Relaxed structures: Zr5S8

One point defect at a time was put into Zr5S8: S vacancy (3-fold site); S vacancy (4-fold site); Zr vacancy (site 2 of 3). The perfect cell has 26 atoms. Its lattice was held, and the atoms relaxed.

Zr5S8 (R-3m), relaxed in r2SCAN+D3(BJ):
{"group": "R-3m", "cell": {"a": 7.243, "c": 17.781}, "sites": [["S", "6c", 0, 0, 0.2486], ["S", "18h", 0.0052, 0.5026, 0.2528], ["Zr", "3a", 0, 0, 0], ["Zr", "3b", 0, 0, 0.5], ["Zr", "9d", 0, 0.5, 0.5]]}

A neutral S vacancy (3-fold site) in Zr5S8 (R-3m), 26-atom cell, relaxed in r2SCAN:
{"group": "R3m", "cell": {"a": 7.283, "c": 35.874}, "sites": [["S", "3a", 0, 0, 0.1239], ["S", "3a", 0, 0, 0.3765], ["S", "3a", 0, 0, 0.6234], ["S", "9b", 0.002, 0.501, 0.8741], ["S", "9b", 0.0027, 0.5013, 0.374], ["S", "9b", 0.169, 0.3381, 0.9593], ["S", "9b", 0.1696, 0.3393, 0.4595], ["Zr", "3a", 0, 0, 0.2502], ["Zr", "3a", 0, 0, 0.4989], ["Zr", "3a", 0, 0, 0.7499], ["Zr", "3a", 0, 0, 0.9994], ["Zr", "9b", 0.1669, 0.3338, 0.0836], ["Zr", "9b", 0.1673, 0.3346, 0.5837]]}

A neutral S vacancy (3-fold site) in Zr5S8 (R-3m), 26-atom cell, relaxed in PBEsol:
{"group": "R3m", "cell": {"a": 7.163, "c": 35.496}, "sites": [["S", "3a", 0, 0, 0.3755], ["S", "3a", 0, 0, 0.6247], ["S", "3a", 0, 0, 0.8753], ["S", "9b", 0.0062, 0.5031, 0.3735], ["S", "9b", 0.0074, 0.5037, 0.8733], ["S", "9b", 0.1698, 0.3395, 0.4599], ["S", "9b", 0.1698, 0.3396, 0.9601], ["Zr", "3a", 0, 0, 0.0003], ["Zr", "3a", 0, 0, 0.2501], ["Zr", "3a", 0, 0, 0.5], ["Zr", "3a", 0, 0, 0.7498], ["Zr", "9b", 0.0002, 0.5001, 0.25], ["Zr", "9b", 0.1685, 0.3371, 0.083]]}

A neutral S vacancy (4-fold site) in Zr5S8 (R-3m), 26-atom cell, relaxed in r2SCAN:
25
Lattice="-3.6415 -6.3072 0 3.6415 -6.3072 0 -3.6415 -2.1024 11.9581" pbc="T T T"
Zr -3.582 -6.341 0.031
S -0.036 -10.481 1.407
S -1.791 -7.375 1.446
S 1.776 -7.343 1.407
S -0.013 -4.198 1.51
Zr -1.848 -5.245 2.945
Zr -0.023 -2.084 2.945
Zr 0.004 -8.412 2.96
Zr 1.804 -5.246 2.963
S -3.656 -6.299 4.406
S -1.828 -9.443 4.496
S -0.019 -6.31 4.496
S -1.839 -3.143 4.507
Zr -3.644 -10.51 6.027
S -1.819 -11.564 7.475
S -3.619 -8.391 7.479
S 0.037 -8.431 7.529
S -1.826 -5.284 7.479
Zr -5.44 -9.473 8.999
Zr -1.777 -9.438 9.004
Zr 0.002 -6.356 9.004
Zr -3.712 -6.266 8.954
S -3.61 -10.53 10.432
S -5.406 -7.356 10.527
S -3.615 -4.255 10.527

A neutral S vacancy (4-fold site) in Zr5S8 (R-3m), 26-atom cell, relaxed in PBEsol:
25
Lattice="-3.5815 -6.2034 0 3.5815 -6.2034 0 -3.5815 -2.0678 11.8318" pbc="T T T"
Zr -3.536 -6.23 0.036
S -0.041 -10.284 1.368
S -1.758 -7.256 1.41
S 1.723 -7.23 1.368
S -0.022 -4.123 1.464
Zr -0.003 -8.269 2.932
Zr -1.824 -5.153 2.92
Zr 1.769 -5.157 2.927
Zr -0.03 -2.047 2.92
S -3.604 -6.191 4.396
S -1.788 -9.275 4.471
S -0.025 -6.221 4.471
S -1.833 -3.077 4.491
Zr -3.586 -10.336 5.959
S -1.757 -11.392 7.366
S 0.044 -8.296 7.414
S -3.551 -8.236 7.382
S -1.806 -5.213 7.382
Zr -3.552 -12.441 8.888
Zr -5.348 -9.319 8.909
Zr -1.747 -9.314 8.888
Zr -3.641 -6.169 8.877
S -3.539 -10.364 10.352
S -5.305 -7.229 10.445
S -3.556 -4.198 10.445

A neutral Zr vacancy (site 2 of 3) in Zr5S8 (R-3m), 26-atom cell, relaxed in r2SCAN:
{"group": "R-3m", "cell": {"a": 7.283, "c": 35.874}, "sites": [["S", "6c", 0, 0, 0.1262], ["S", "6c", 0, 0, 0.3737], ["S", "18h", 0.0045, 0.5023, 0.624], ["S", "18h", 0.0065, 0.5033, 0.8749], ["Zr", "3a", 0, 0, 0], ["Zr", "6c", 0, 0, 0.25], ["Zr", "9d", 0, 0.5, 0.5], ["Zr", "9e", 0, 0.5, 0]]}

A neutral Zr vacancy (site 2 of 3) in Zr5S8 (R-3m), 26-atom cell, relaxed in PBEsol:
{"group": "R-3m", "cell": {"a": 7.163, "c": 35.496}, "sites": [["S", "6c", 0, 0, 0.1253], ["S", "6c", 0, 0, 0.3747], ["S", "18h", 0.0006, 0.5003, 0.3751], ["S", "18h", 0.0071, 0.5036, 0.1233], ["Zr", "3b", 0, 0, 0.5], ["Zr", "6c", 0, 0, 0.2503], ["Zr", "9d", 0, 0.5, 0.5], ["Zr", "9e", 0, 0.5, 0]]}

A neutral Zr vacancy (site 2 of 3) in Zr5S8 (R-3m), 26-atom cell, relaxed in r2SCAN+D3(BJ):
{"group": "R-3m", "cell": {"a": 7.243, "c": 35.563}, "sites": [["S", "6c", 0, 0, 0.1257], ["S", "6c", 0, 0, 0.3744], ["S", "18h", 0.0035, 0.5018, 0.375], ["S", "18h", 0.0057, 0.5029, 0.1237], ["Zr", "3b", 0, 0, 0.5], ["Zr", "6c", 0, 0, 0.25], ["Zr", "9d", 0, 0.5, 0.5], ["Zr", "9e", 0, 0.5, 0]]}
